Relaxed structures: amorphous Hf91Sc9 oxynitride with 50% N

A learned potential made each cell by melting and quenching, and DFT then relaxed it at 0 K.

A cell of the glass, with its volume free (Hf37N32O32Sc4), relaxed in r2SCAN+rVV10:
105
Lattice="11.0461 0 0 0 11.0461 0 0 0 11.0461" pbc="T T T"
Sc 9.601 4.186 0.035
O 0.395 5.023 0.068
Hf 8.656 9.909 0.111
Hf 0.897 10.93 0.057
O 5.318 5.411 0.173
Hf 0.446 7.087 0.238
N 9.412 7.911 0.161
O 6.554 9.332 0.189
Hf 3.556 1.293 0.793
N 7.806 0.699 0.957
Hf 3.09 8.797 1.036
N 2.739 3.173 1.177
Hf 3.444 5.195 1.296
N 2.374 6.942 1.332
N 10.364 10.63 1.393
N 2.325 10.894 1.54
Hf 6.958 4.823 1.693
Hf 9.58 1.42 1.773
N 8.985 5.058 1.766
N 6.89 6.915 1.829
Sc 6.09 10.546 1.863
O 10.86 6.8 2.298
Hf 8.826 7.416 2.38
N 4.565 0.908 2.528
O 7.736 9.354 2.474
N 4.569 9.077 2.573
O 4.779 5.65 2.852
N 10.785 2.869 2.964
O 1.76 8.974 3.088
Hf 1.989 3.001 3.224
N 2.193 4.958 3.22
O 6.79 3.632 3.289
Hf 1.608 6.96 3.32
Hf 11.038 10.118 3.307
Hf 3.282 10.551 3.434
Hf 10.151 4.909 3.482
Sc 5.733 7.477 3.51
N 9.401 0.539 3.766
Hf 5.549 2.173 3.952
N 8.558 6.134 4.104
N 9.743 8.784 4.16
O 6.254 0.119 4.27
N 3.751 3.043 4.336
N 1.244 0.286 4.432
Hf 8.096 10.065 4.351
Hf 3.851 5.053 4.716
Hf 10.424 2.005 4.782
O 0.293 6.35 4.786
O 2.918 7.027 4.915
O 1.131 2.937 5.194
N 6.668 8.547 5.243
N 9.428 3.752 5.339
Hf 7.446 4.515 5.308
O 5.713 5.949 5.306
O 3.658 10.292 5.47
Sc 9.543 7.254 5.599
N 6.251 2.825 5.692
Hf 5.586 10.144 6.047
Hf 1.697 10.761 6.323
O 7.742 10.994 6.408
Hf 1.588 6.791 6.485
N 2.772 4.953 6.633
O 8.125 6.133 6.687
Hf 6.432 7.161 6.924
Hf 1.892 3.143 6.966
N 1.309 8.841 6.951
O 10.798 0.473 7.133
O 2.716 1.299 7.105
O 10.714 6.18 7.11
Hf 6.88 1.954 7.348
O 7.73 3.893 7.428
Hf 9.76 4.478 7.436
O 9.077 8.481 7.476
O 5.494 8.811 7.646
O 5.487 0.365 7.713
Hf 9.047 10.424 7.828
O 5.5 5.552 7.92
N 0.274 3.326 8.223
O 2.904 7.014 8.191
Hf 3.685 5.205 8.514
Hf 3.937 1.388 8.792
N 8.486 1.614 8.755
O 3.019 3.274 8.754
Hf 2.11 8.679 8.844
O 3.412 10.233 8.752
N 5.733 2.746 8.886
Hf 10.445 1.629 9.054
Hf 9.247 7.174 9.127
Hf 6.994 4.726 9.196
N 9.09 5.142 9.293
N 7.103 6.989 9.331
O 0.302 7.314 9.305
O 7.619 10.18 9.273
Hf 5.482 9.875 9.431
O 10.201 10.596 9.673
N 2.139 1.316 10.142
O 2.823 5.145 10.343
Hf 7.007 1.786 10.381
Hf 1.592 3.416 10.437
O 4.333 8.363 10.476
N 5.088 0.602 10.566
N 1.458 9.014 10.802
N 10.643 2.23 11.031
N 7.409 3.656 11.029
Hf 6.085 7.326 11.038

A cell of the glass, with its volume free (Hf36N31O30Sc3), relaxed in r2SCAN+rVV10:
100
Lattice="10.9742 0 0 0 10.9742 0 0 0 10.9742" pbc="T T T"
O 10.321 3.574 0.155
O 5.723 6.472 0.235
N 7.825 1.424 0.479
Hf 2.15 6.438 0.593
Hf 10.059 8.637 0.602
O 8.792 6.925 0.709
Hf 1.072 2.819 0.909
Hf 1.923 10.688 0.988
N 5.183 3.754 1.052
O 3.033 1.732 1.253
O 6.486 10.107 1.31
Hf 10.077 5.349 1.35
N 1.212 4.746 1.718
N 0.541 1.021 1.822
Sc 7.199 3.427 1.762
O 9.226 9.922 1.898
Hf 5.08 5.832 2.201
O 0.886 9.057 2.231
N 3.473 9.966 2.191
Hf 7.734 0.458 2.393
Hf 4.347 2.574 2.532
N 2.982 6.77 2.477
N 9.144 3.831 2.624
Hf 5.371 9.484 2.864
N 6.273 2.031 2.975
O 6.743 4.993 3.022
N 5.903 7.51 3.045
N 9.92 6.346 3.141
Hf 10.69 10.559 3.231
O 3.929 4.349 3.326
Hf 2.615 8.587 3.408
Hf 2.062 4.999 3.62
N 9.182 0.844 3.883
Hf 10.111 2.664 3.952
N 6.612 10.592 4.016
Hf 8.454 5.195 4.17
O 3.835 1.666 4.394
N 1.182 3.168 4.412
O 1.149 0.068 4.735
Hf 10.655 7.239 4.738
N 10.038 9.195 4.698
N 4.302 8.967 4.819
Hf 5.865 1.484 4.951
Hf 5.769 7.352 5.03
O 1.577 8.332 5.203
Sc 8.247 10.214 5.212
N 1.172 5.791 5.325
Hf 2.113 1.703 5.461
N 9.383 3.814 5.471
N 4.179 6.155 5.518
O 6.903 5.684 5.78
O 9.228 6.485 5.829
O 7.491 1.105 6.171
N 5.745 3.092 6.256
Hf 0.37 9.772 6.3
Hf 0.385 4.165 6.434
N 6.801 8.808 6.436
O 10.963 1.861 6.614
Hf 2.544 6.933 6.598
Hf 4.885 9.622 6.643
O 4.886 0.604 6.758
Hf 5.278 4.921 6.856
N 9.496 10.317 7.048
N 2.124 2.979 7.197
Hf 9.124 1.359 7.315
Hf 8.276 5.491 7.407
O 1.729 10.891 7.41
N 0.74 8.239 7.789
Hf 6.041 1.875 7.931
O 1.417 5.566 7.886
N 3.617 8.563 7.851
O 3.831 5.944 8.021
Hf 8.102 9.145 8.036
O 10.065 4.774 8.059
O 7.883 2.855 8.355
N 8.833 7.165 8.52
O 7.637 0.253 8.6
Hf 1.185 1.547 8.584
N 6.48 5.773 8.594
Hf 2.789 4.233 8.729
Hf 10.851 6.651 8.789
N 4.718 3.313 8.882
Hf 2.027 9.407 9.03
O 10.212 1.548 9.141
Hf 4.532 7.428 9.325
N 6.237 8.701 9.444
O 5.346 0.763 9.687
N 2.396 0.312 9.935
N 1.901 2.957 10.004
Hf 8.811 2.639 10.206
Hf 5.696 4.563 10.237
Hf 7.473 7.163 10.18
Sc 3.794 1.813 10.345
O 8.612 9.191 10.252
O 3.486 5.474 10.442
O 2.97 8.108 10.448
Hf 6.849 10.636 10.393
O 0.611 9.542 10.627
O 7.679 4.29 10.821
N 0.234 6.73 10.823

A cell of the glass, with its volume free (Hf35N30O31Sc4), relaxed in r2SCAN+rVV10:
100
Lattice="10.8641 0 0 0 10.8641 0 0 0 10.8641" pbc="T T T"
Hf 4.915 3.056 0.06
O 8.197 1.501 0.337
O 0.522 10.734 0.342
N 10.634 2.731 0.449
N 8.943 5.318 0.423
Hf 6.902 5.674 0.433
N 0.372 7.848 0.583
Hf 4.62 8.554 0.586
O 2.752 2.265 0.725
N 6.492 7.716 0.695
O 3.313 10.259 0.669
N 4.777 4.958 0.904
O 1.541 5.209 1.142
Hf 7.077 10.699 1.112
O 5.391 1.394 1.31
Hf 10.125 9.449 1.36
N 3.306 7.267 1.816
Sc 9.589 1.906 2.109
Sc 1.658 3.425 2.107
Hf 3.827 0.477 2.333
Hf 1.066 6.858 2.309
N 8.283 9.245 2.302
N 5.226 9.476 2.463
O 8.234 3.246 2.786
Hf 6.848 8.057 2.814
O 7.79 0.767 2.871
Hf 4.931 5.203 2.908
N 6.965 5.94 2.895
O 10.405 0.069 2.965
O -0.001 8.5 3.194
O 0.137 2.883 3.298
O 2.626 1.982 3.444
N 10.393 5.808 3.417
O 2.896 4.561 3.616
Hf 3.763 8.31 3.613
N 5.486 3.499 3.699
N 2.757 10.095 3.744
Hf 8.573 4.935 3.83
Hf 6.927 2.118 4.054
Sc 8.708 10.15 4.089
O 1.88 7.376 4.246
O 4.969 0.984 4.375
O 4.467 6.389 4.544
Hf 0.767 9.99 4.494
O 7.375 8.766 4.728
Hf 3.953 2.854 4.851
Hf 1.027 2.514 5.048
Hf 10.493 7.076 5.063
O 8.056 3.189 5.334
Hf 2.536 5.756 5.369
O 7.73 0.565 5.534
N 4.841 8.749 5.505
N 0.069 0.838 5.613
Hf 3.768 10.577 5.607
O 8.783 6.106 5.675
N 10.08 9.025 5.686
O 10.466 3.392 6.213
N 2.326 3.92 6.169
N 2.833 1.444 6.323
Hf 5.387 6.848 6.312
O 1.994 9.739 6.309
Hf 6.702 9.708 6.407
Hf 9.143 1.853 6.504
N 0.869 6.306 6.548
O 4.994 3.115 6.597
O 3.604 6.46 7.03
O 6.468 5.186 7.147
O 6.794 7.849 7.328
O 5.078 10.632 7.295
Hf 1.34 0.492 7.439
Hf 0.53 4.468 7.747
Hf 8.241 6.087 7.723
Hf 9.91 9.215 7.723
Hf 3.29 3.03 7.885
N 7.953 9.984 8.04
Hf 2.056 7.312 8.134
Hf 6.387 3.315 8.159
N 10.335 0.427 8.342
N 8.115 2.279 8.25
N 1.363 2.61 8.53
O 0.916 8.902 8.591
N 9.572 4.767 8.66
N 9.28 7.568 8.787
N 4.869 2.03 9.061
O 2.453 0.104 9.179
Hf 4.505 0.088 9.161
N 1.333 5.81 9.258
Hf 8.625 0.532 9.356
O 7.011 6.431 9.409
O 3.703 4.31 9.482
Hf 7.36 8.482 9.632
N 3.313 7.781 9.828
N 6.733 3.789 10.188
Hf 10.317 6.387 10.16
Hf 8.893 3.542 10.289
N 5.873 9.986 10.269
Hf 1.175 1.668 10.398
Sc 1.776 9.306 10.451
N 8.625 9.749 10.732
Hf 3.036 5.853 10.756

A cell of the glass, with its volume free (Hf36N31O30Sc3), relaxed in r2SCAN+rVV10:
100
Lattice="10.795 0 0 0 10.795 0 0 0 10.795" pbc="T T T"
N 9.509 7.849 0.08
Hf 3 4.436 0.163
Hf 0.337 6.455 0.21
Hf 2.123 1.312 0.408
Hf 5.132 0.395 0.503
Sc 6.411 3.477 0.481
O 6.929 7.756 0.464
Hf 10.235 3.458 0.599
Hf 10.681 9.515 0.682
Hf 2.937 7.88 0.829
O 1.408 3.111 1.053
Hf 8.309 6.213 1.221
N 2.222 5.986 1.32
Hf 8.185 0.778 1.406
O 4.594 3.988 1.368
O 4.755 6.985 1.468
O 4.006 9.481 1.502
O 6.619 10.236 1.647
N 3.69 1.277 1.726
O 6.408 1.907 1.844
O 1.292 0.009 1.896
O 0.93 8.069 1.894
N 10.422 5.332 1.957
O 9.761 2.137 2.145
Hf 5.874 8.472 2.31
N 7.884 4.607 2.449
N 9.412 10.145 2.363
Hf 4.752 2.694 2.986
N 7.581 7.358 2.953
Hf 1.168 6.359 3.183
Hf 3.224 10.595 3.306
Hf 0.006 0.664 3.422
Hf 9.509 3.896 3.461
Hf 8.955 8.644 3.847
O 3.103 3.539 3.992
N 4.876 9.241 3.984
N 5.822 4.022 4.29
Hf 7.147 5.654 4.263
O 2.92 6.52 4.261
N 4.408 1.177 4.426
O 10.701 7.574 4.437
N 1.721 0.775 4.47
O 9.865 2.013 4.641
O 0.238 4.947 4.57
O 2.319 9.036 4.623
O 10.2 10.084 4.89
Sc 4.072 4.988 4.962
N 7.61 9.578 5.07
O 7.319 1.356 5.176
N 8.498 4.352 5.241
Hf 5.79 10.688 5.264
Hf 2.759 2.133 5.461
Hf 3.939 8.045 5.466
N 5.675 6.609 5.613
O 8.417 7.067 5.623
Hf 6.625 3.089 6.008
Hf 10.082 6.049 5.987
Hf 0.904 9.181 6.01
Hf 8.813 0.194 6.142
Sc 10.016 3.042 6.316
O 1.272 3.126 6.564
N 4.537 3.805 6.683
Hf 7.015 8.184 6.653
N 5.227 9.296 6.689
O 0.49 7.421 7.039
O 3.424 6.489 7.057
O 5.804 1.401 7.221
N 0.181 0.078 7.275
O 3.222 1.327 7.292
N 2.568 9.138 7.462
N 8.588 1.986 7.633
N 10.048 4.738 7.595
Hf 5.242 5.568 7.587
O 6.989 4.346 7.686
N 8.168 9.824 7.792
Hf 2.023 0.098 8.317
Hf 2.101 7.229 8.442
Hf 4.393 2.675 8.483
Hf 1.135 3.811 8.46
N 6.374 7.396 8.545
Hf 6.971 0.833 8.722
Hf 4.626 9.162 8.665
Hf 8.636 4 8.888
Hf 9.984 0.796 8.994
N 10.529 2.769 9.46
N 4.635 4.783 9.471
N 1.555 5.497 9.508
N 2.631 2.729 9.575
N 3.816 7.621 9.749
N 6.119 10.024 9.743
Hf 7.892 8.805 9.753
O 3.546 10.782 9.826
N 5.748 1.962 9.947
N 0.789 0.103 10.084
O 1.346 8.167 10.213
O 9.599 5.13 10.373
Hf 5.531 6.532 10.374
N 8.764 10.687 10.436
O 7.162 5.225 10.542
O 8.323 2.689 10.78

A cell of the glass, with its volume free (Hf35N30O31Sc4), relaxed in r2SCAN+rVV10:
100
Lattice="10.8222 0 0 0 10.8222 0 0 0 10.8222" pbc="T T T"
O 9.094 3.116 0.083
Hf 7.227 4.091 0.269
Hf 5.07 1.356 0.356
N 5.691 5.498 0.403
Hf 2.132 3.303 0.462
Hf 1.522 6.458 0.626
N 5.768 8.505 0.736
Sc 7.187 6.985 0.763
Hf 10.351 1.518 1.077
N 0.548 10.362 1.158
O 6.419 0.311 1.346
N 3.622 0.151 1.417
O 4.015 2.726 1.405
N 2.788 8.011 1.381
N 2.735 5.049 1.728
Hf 4.818 4.562 1.957
O 6.678 3.377 2.058
N 1.101 2.578 2.209
O 9.673 8.538 2.431
N 0.637 6.678 2.47
Hf 5.118 9.766 2.457
N 7.666 6.214 2.586
Hf 0.872 8.873 2.657
N 9.219 1.413 2.934
O 9.79 4.43 2.954
O 7.015 9.104 3.036
Hf 3.275 6.974 3.149
Hf 3.367 1.461 3.152
Hf 1.078 4.506 3.288
Hf 9.546 6.558 3.33
Hf 8.261 3.168 3.447
N 5.032 5.686 3.612
N 5.011 0.492 3.825
O 4.736 8.261 3.814
Hf 8.696 9.715 3.887
Hf 6.545 7.224 4.016
O 10.769 10.147 4.162
N 2.041 8.407 4.339
Hf 0.029 1.58 4.385
O 3.887 3.086 4.367
O 2.479 5.597 4.448
N 2.101 0.827 4.608
N 8.545 7.831 4.815
N 6.691 3.146 4.982
N 1.096 3.305 4.969
N 10.561 5.899 5.141
O 9.345 2.967 5.249
Hf 5.126 4.51 5.329
Hf 6.046 1.183 5.427
O 7.596 10.535 5.385
Hf 1.48 6.924 5.594
Hf 1.395 10.078 5.816
N 6.01 6.47 6.036
Hf 2.662 2.389 6.065
O 10.735 0.743 6.326
Sc 10.704 4.105 6.371
Hf 9.48 7.154 6.492
Sc 7.95 3.247 6.724
O 5.461 9.643 6.702
Hf 4.555 7.727 6.831
N 0.348 8.297 6.775
N 4.618 1.612 6.884
O 3.748 4.143 6.91
O 2.973 9.208 6.907
O 2.792 6.685 7.134
O 2.231 0.695 7.343
N 7.449 1.328 7.331
O 8.737 5.305 7.261
Hf 7.286 9.983 7.398
O 1.428 3.11 7.606
O 6.284 4.25 7.662
O 8.033 8.047 7.714
O 0.387 5.508 7.963
Hf 6.902 6.195 8.019
Hf 4.094 10.653 7.987
Hf 0.475 1.336 8.315
N 9.601 2.853 8.277
Sc 2.374 4.971 8.331
Hf 4.853 2.985 8.427
N 5.305 7.298 8.61
Hf 1.575 8.266 8.574
N 0.62 10.082 9.069
N 6.289 10.572 9.155
Hf 8.048 1.676 9.273
Hf 9.907 4.606 9.299
N 3.245 9.332 9.506
O 3.885 1.205 9.562
O 3.416 3.808 9.618
O 2.66 6.598 9.673
O 8.151 5.555 9.883
N 6.325 2.659 9.992
O 0.326 7.604 10.145
N 1.127 1.743 10.319
Hf 4.243 7.779 10.403
N 8.979 0.293 10.486
O 0.755 4.67 10.519
Hf 10.193 9.394 10.557
O 8.433 8.324 10.659
Hf 2.205 10.737 10.716
Hf 7.155 9.868 10.797

A cell of the glass, with its volume free (Hf36N31O30Sc3), relaxed in r2SCAN+rVV10:
100
Lattice="10.9883 0 0 0 10.9883 0 0 0 10.9883" pbc="T T T"
O 5.895 5.548 0.003
O 4.523 1.72 0.135
Hf 5.574 10.807 0.136
Hf 2.685 8.322 0.291
N 8.906 6.71 0.384
Hf 2.738 1.187 0.635
O 1.446 2.86 0.713
N 3.467 6.383 0.705
Hf 8.938 1.115 0.774
N 3.344 10.192 0.904
Hf 8.041 8.505 1.211
O 8.931 3.916 1.648
O 8.787 10.314 1.689
Hf 5.424 6.213 1.923
O 5.98 10.371 1.986
N 10.434 1.354 2.176
Hf 9.483 5.834 2.171
Hf 2.419 5.96 2.364
N 6.839 7.542 2.442
O 2.056 8.096 2.382
O 7.588 1.492 2.554
Hf 0.932 2.649 2.735
N 5.829 4.412 2.666
O 0.407 5.955 2.737
O 2.597 4.04 2.849
N 9.528 7.904 2.837
N 2.428 1.209 2.877
Hf 2.622 10.123 2.923
Hf 7.567 3.458 3.012
Hf 9.878 10.782 3.399
N 3.97 6.325 3.601
Hf 6.347 0.289 3.709
N 0.717 9.938 3.728
O 8.483 5.322 3.84
Hf 0.375 7.922 3.825
Hf 4.288 4.163 4.072
N 5.261 2.197 4.29
Hf 7.941 7.924 4.279
N 4.178 10.229 4.309
O 0.014 3.347 4.438
N 7.916 10.011 4.37
O 8.067 3.014 4.932
Hf 4.139 8.12 4.897
Hf 3.522 1.245 4.962
O 6.081 7.47 4.977
O 10.034 8.643 5.317
N 10.241 0.65 5.409
O 2.723 3.164 5.426
N 1.964 8.157 5.486
Hf 9.166 4.644 5.69
O 6.756 0.762 5.878
Hf 0.487 2.267 6.037
N 5.078 4.547 6.012
O 8.273 6.714 6.031
Hf 6.395 2.935 6.088
O 10.755 5.851 6.066
Hf 0.779 9.989 6.082
N 1.902 0.703 6.243
Hf 8.677 10.722 6.266
Sc 6.234 6.255 6.574
O 4.352 1.537 6.941
N 4.479 7.972 6.881
O 7.65 4.454 7.003
Hf 9.889 7.566 7.089
N 10.183 3.37 7.26
Hf 3.608 3.801 7.356
Hf 2.489 7.709 7.5
O 6.96 9.463 7.548
N 2.79 5.584 7.743
N 10.142 9.672 7.655
Hf 6.159 0.565 7.807
Hf 0.773 5.075 7.771
O 1.718 2.989 7.992
N 1.902 9.696 7.982
N 8.267 0.644 8.142
Hf 2.888 0.454 8.157
N 6.408 2.538 8.196
N 0.54 7.101 8.187
Hf 8.566 2.715 8.473
O 6 6.58 8.638
Hf 5.37 8.636 8.613
N 8.862 7.431 8.865
N 4.697 10.61 9.006
Hf 8.403 9.617 9.071
O 4.27 3.876 9.305
O 3.61 7.863 9.477
Hf 0.445 10.058 9.456
N 1.628 0.829 9.819
O 7.808 4.088 9.826
N 0.287 4.896 9.786
Sc 4.181 5.824 9.784
Hf 0.629 2.864 9.876
Hf 7.563 6.032 9.902
Hf 10.632 6.854 10.042
O 9.773 2.211 10.113
Sc 5.939 3.058 10.145
N 6.798 9.082 10.423
O 9.637 10.548 10.367
N 0.782 8.463 10.701
O 7.025 1.247 10.787
